Relaxed surfaces of Li2MgGa4 (P63/mmc)

Miller indices refer to the conventional cell with roughly a = 4.3 Å, c = 14.0 Å. A slab's termination, or an adsorbate's site, needn't be the most stable one. Unless it was free, the lattice is the bulk crystal's, which may come from another functional.

A (0001) slab (8 Ga, 4 Li and 2 Mg atoms), relaxed in r2SCAN:
14
Lattice="4.3317 0 0 -2.1658 3.7513 0 0 0 27.2752" pbc="T T F"
Li 2.166 1.25 6.896
Ga 0 0 7.899
Ga 0 2.501 8.537
Mg 2.166 1.25 9.966
Ga 0 2.501 11.461
Ga 0 0 12.254
Li 2.166 1.25 13.029
Li 0 2.501 14.246
Ga 0 0 15.021
Ga 2.166 1.25 15.814
Mg 0 2.501 17.309
Ga 2.166 1.25 18.738
Ga 0 0 19.376
Li 0 2.501 20.379

A (10-10) slab (24 Ga, 12 Li and 6 Mg atoms), relaxed in r2SCAN:
42
Lattice="4.3317 0 0 0 14.0702 0 0 0 26.8245" pbc="T T F"
Mg 2.166 10.553 7.807
Li 0 0.578 8.291
Li 0 6.457 8.291
Ga 0 9.253 8.724
Ga 0 11.852 8.724
Ga 2.166 1.518 9.538
Ga 2.166 5.517 9.538
Ga 2.166 8.111 9.476
Ga 2.166 12.994 9.476
Ga 0 2.201 10.735
Ga 0 4.834 10.735
Li 0 7.555 10.949
Li 0 13.551 10.949
Mg 0 10.553 11.201
Mg 2.166 3.518 11.992
Li 2.166 0.562 12.106
Li 2.166 6.473 12.106
Ga 2.166 9.182 12.246
Ga 2.166 11.923 12.246
Ga 0 1.343 13.346
Ga 0 5.692 13.346
Ga 0 8.378 13.479
Ga 0 12.727 13.479
Ga 2.166 2.147 14.579
Ga 2.166 4.888 14.579
Li 2.166 7.597 14.718
Li 2.166 13.508 14.718
Mg 2.166 10.553 14.833
Mg 0 3.518 15.624
Li 0 0.519 15.875
Li 0 6.516 15.875
Ga 0 9.236 16.09
Ga 0 11.869 16.09
Ga 2.166 1.076 17.349
Ga 2.166 5.959 17.349
Ga 2.166 8.553 17.287
Ga 2.166 12.553 17.287
Ga 0 2.218 18.1
Ga 0 4.817 18.1
Li 0 7.613 18.533
Li 0 13.492 18.533
Mg 2.166 3.518 19.018

A (11-20) slab (40 Ga, 20 Li and 10 Mg atoms), relaxed in r2SCAN:
70
Lattice="7.5027 0 0 0 14.0702 0 0 0 22.9834" pbc="T T F"
Li 5.111 0.476 6.809
Li 5.111 6.559 6.809
Li 2.392 7.512 6.809
Li 2.392 13.594 6.809
Mg 5.437 3.518 6.923
Mg 2.065 10.553 6.923
Ga 0.127 1.339 7.038
Ga 0.127 5.696 7.038
Ga 7.376 8.374 7.038
Ga 7.376 12.731 7.038
Ga 2.624 2.24 7.118
Ga 2.624 4.795 7.118
Ga 4.879 9.275 7.118
Ga 4.879 11.83 7.118
Ga 3.826 1.345 9.24
Ga 3.826 5.69 9.24
Ga 3.676 8.38 9.24
Ga 3.676 12.725 9.24
Li 1.305 0.541 9.294
Ga 6.335 2.145 9.29
Mg 1.355 3.518 9.267
Ga 6.335 4.89 9.29
Li 1.305 6.494 9.294
Li 6.198 7.576 9.294
Ga 1.167 9.181 9.29
Mg 6.147 10.553 9.267
Ga 1.167 11.925 9.29
Li 6.198 13.529 9.294
Li 5.008 0.565 11.492
Ga 0.052 1.336 11.492
Ga 2.571 2.172 11.492
Mg 5.08 3.518 11.492
Ga 2.571 4.863 11.492
Ga 0.052 5.699 11.492
Li 5.008 6.471 11.492
Li 2.495 7.6 11.492
Ga 7.451 8.371 11.492
Ga 4.931 9.207 11.492
Mg 2.423 10.553 11.492
Ga 4.931 11.898 11.492
Ga 7.451 12.735 11.492
Li 2.495 13.506 11.492
Li 1.305 0.541 13.69
Ga 3.826 1.345 13.744
Ga 6.335 2.145 13.694
Mg 1.355 3.518 13.716
Ga 6.335 4.89 13.694
Ga 3.826 5.69 13.744
Li 1.305 6.494 13.69
Li 6.198 7.576 13.69
Ga 3.676 8.38 13.744
Ga 1.167 9.181 13.694
Mg 6.147 10.553 13.716
Ga 1.167 11.925 13.694
Ga 3.676 12.725 13.744
Li 6.198 13.529 13.69
Ga 0.127 1.339 15.945
Ga 2.624 2.24 15.865
Ga 2.624 4.795 15.865
Ga 0.127 5.696 15.945
Ga 7.376 8.374 15.945
Ga 4.879 9.275 15.865
Ga 4.879 11.83 15.865
Ga 7.376 12.731 15.945
Mg 5.437 3.518 16.06
Mg 2.065 10.553 16.06
Li 5.111 0.476 16.175
Li 5.111 6.559 16.175
Li 2.392 7.512 16.175
Li 2.392 13.594 16.175

A (21-30) slab (64 Ga, 32 Li and 16 Mg atoms), relaxed in r2SCAN with the first 46 atoms held:
112
Lattice="11.4606 0 0 0 14.0702 0 0 0 26.1356" pbc="T T F"
Ga 10.642 1.355 10.941
Ga 10.642 5.68 10.941
Ga 10.642 8.39 10.941
Ga 10.642 12.715 10.941
Ga 1.637 2.164 11.414
Ga 1.637 4.871 11.414
Li 1.637 7.593 11.414
Mg 1.637 10.553 11.414
Li 1.637 13.513 11.414
Li 4.093 0.558 11.886
Mg 4.093 3.518 11.886
Li 4.093 6.478 11.886
Ga 4.093 9.199 11.886
Ga 4.093 11.906 11.886
Ga 6.549 1.355 12.359
Ga 6.549 5.68 12.359
Ga 6.549 8.39 12.359
Ga 6.549 12.715 12.359
Ga 9.005 2.164 12.832
Ga 9.005 4.871 12.832
Li 9.005 7.593 12.832
Mg 9.005 10.553 12.832
Li 9.005 13.513 12.832
Li 0 0.558 13.304
Mg 0 3.518 13.304
Li 0 6.478 13.304
Ga 0 9.199 13.304
Ga 0 11.906 13.304
Ga 2.456 1.355 13.777
Ga 2.456 5.68 13.777
Ga 2.456 8.39 13.777
Ga 2.456 12.715 13.777
Ga 4.912 2.164 14.249
Ga 4.912 4.871 14.249
Li 4.912 7.593 14.249
Mg 4.912 10.553 14.249
Li 4.912 13.513 14.249
Li 7.368 0.558 14.722
Mg 7.368 3.518 14.722
Li 7.368 6.478 14.722
Ga 7.368 9.199 14.722
Ga 7.368 11.906 14.722
Ga 9.823 1.355 15.195
Ga 9.823 5.68 15.195
Ga 9.823 8.39 15.195
Ga 9.823 12.715 15.195
Li 5.006 0.478 7.571
Li 5.006 6.557 7.571
Ga 5.093 9.304 7.9
Mg 2.699 10.553 7.871
Ga 5.093 11.802 7.9
Ga 7.417 8.353 7.985
Ga 7.417 12.752 7.985
Mg 9.242 10.553 8.081
Ga 7.603 1.235 8.221
Ga 7.603 5.8 8.221
Li 9.828 7.538 8.32
Li 9.828 13.567 8.32
Ga 9.933 2.238 8.614
Ga 9.933 4.797 8.614
Li 0.875 0.535 8.832
Li 0.875 6.5 8.832
Mg 1.133 3.518 8.882
Ga 0.618 9.241 9.033
Ga 0.618 11.864 9.033
Ga 3.156 8.166 9.289
Ga 3.156 12.94 9.289
Ga 3.23 1.49 9.435
Ga 3.23 5.546 9.435
Ga 5.715 2.203 9.797
Ga 5.715 4.832 9.797
Li 5.736 7.567 10.017
Li 5.736 13.539 10.017
Mg 5.875 10.553 10.248
Mg 8.174 3.518 10.395
Ga 8.237 9.166 10.461
Ga 8.237 11.94 10.461
Li 8.241 0.499 10.604
Li 8.241 6.536 10.604
Li 0.764 7.534 15.532
Li 0.764 13.571 15.532
Ga 0.768 2.131 15.674
Ga 0.768 4.904 15.674
Mg 0.831 10.553 15.74
Mg 3.13 3.518 15.888
Li 3.269 0.532 16.119
Li 3.269 6.504 16.119
Ga 3.289 9.238 16.339
Ga 3.289 11.867 16.339
Ga 5.775 8.525 16.701
Ga 5.775 12.581 16.701
Ga 5.849 1.131 16.847
Ga 5.849 5.904 16.847
Ga 8.387 2.206 17.103
Ga 8.387 4.829 17.103
Li 8.13 7.57 17.303
Mg 7.872 10.553 17.254
Li 8.13 13.536 17.303
Ga 10.533 9.273 17.522
Ga 10.533 11.832 17.522
Li 10.637 0.503 17.816
Li 10.637 6.532 17.816
Ga 1.402 8.27 17.915
Ga 1.402 12.835 17.915
Mg 11.223 3.518 18.054
Ga 1.587 1.318 18.151
Ga 3.912 2.268 18.235
Ga 3.912 4.767 18.235
Ga 1.587 5.717 18.151
Mg 6.305 3.518 18.264
Li 3.998 7.513 18.565
Li 3.998 13.592 18.565

A (11-21) slab (40 Ga, 20 Li and 10 Mg atoms), relaxed in r2SCAN:
70
Lattice="7.5027 0 0 3.7513 14.236 0 0 0 24.8535" pbc="T T F"
Li 10.029 13.379 6.881
Ga 6.095 1.809 7.31
Ga 3.744 2.737 7.484
Ga 6.15 4.458 7.844
Li 8.665 6.251 7.802
Li 5.967 7.227 7.798
Ga 3.747 5.44 7.92
Mg 0.987 3.027 7.962
Ga 3.464 8.106 8.059
Ga 8.457 8.889 8.281
Mg 5.807 10.124 8.356
Ga 8.527 11.514 8.641
Li 6.065 13.149 8.563
Ga 3.644 12.126 8.875
Li 8.591 14.184 9.156
Ga 7.485 0.578 9.27
Ga 2.535 1.49 9.648
Mg 5.206 2.778 9.984
Ga 2.56 4.167 10.069
Ga 7.512 4.966 10.091
Li 5.012 5.767 10.231
Li 2.39 6.86 10.266
Ga 7.347 7.627 10.28
Ga 4.836 8.41 10.477
Mg 9.791 9.842 10.552
Ga 4.879 11.099 10.921
Ga 7.369 11.981 10.986
Li 9.92 12.71 11.186
Li 5.009 13.761 11.383
Ga 3.812 0.348 11.618
Ga 6.361 1.099 11.822
Mg 1.355 2.469 12.028
Ga 6.362 3.804 12.268
Ga 3.822 4.643 12.303
Li 8.768 5.398 12.391
Li 6.238 6.531 12.462
Ga 3.681 7.286 12.55
Ga 8.644 8.125 12.585
Mg 6.148 9.46 12.825
Ga 8.645 10.83 13.032
Ga 3.691 11.581 13.236
Li 6.245 12.404 13.471
Li 8.837 13.455 13.668
Ga 2.624 0.83 13.933
Ga 3.886 14.184 13.868
Mg 5.214 2.087 14.301
Ga 2.666 3.519 14.377
Ga 7.658 4.302 14.573
Li 5.112 5.07 14.588
Li 2.491 6.162 14.622
Ga 7.493 6.963 14.762
Ga 4.943 7.762 14.784
Mg 9.799 9.152 14.869
Ga 4.968 10.44 15.206
Ga 7.52 11.351 15.583
Li 10.166 11.982 15.697
Ga 7.61 14.04 15.979
Ga 6.478 0.415 16.212
Li 5.189 13.016 16.29
Mg 1.696 1.806 16.497
Ga 6.549 3.041 16.572
Ga 4.039 3.824 16.795
Ga 3.756 6.49 16.934
Mg 6.516 8.902 16.892
Ga 8.855 7.472 17.009
Li 1.536 4.702 17.056
Li 6.341 5.679 17.052
Ga 3.758 9.193 17.37
Ga 8.91 10.121 17.544
Li 8.728 12.786 17.973
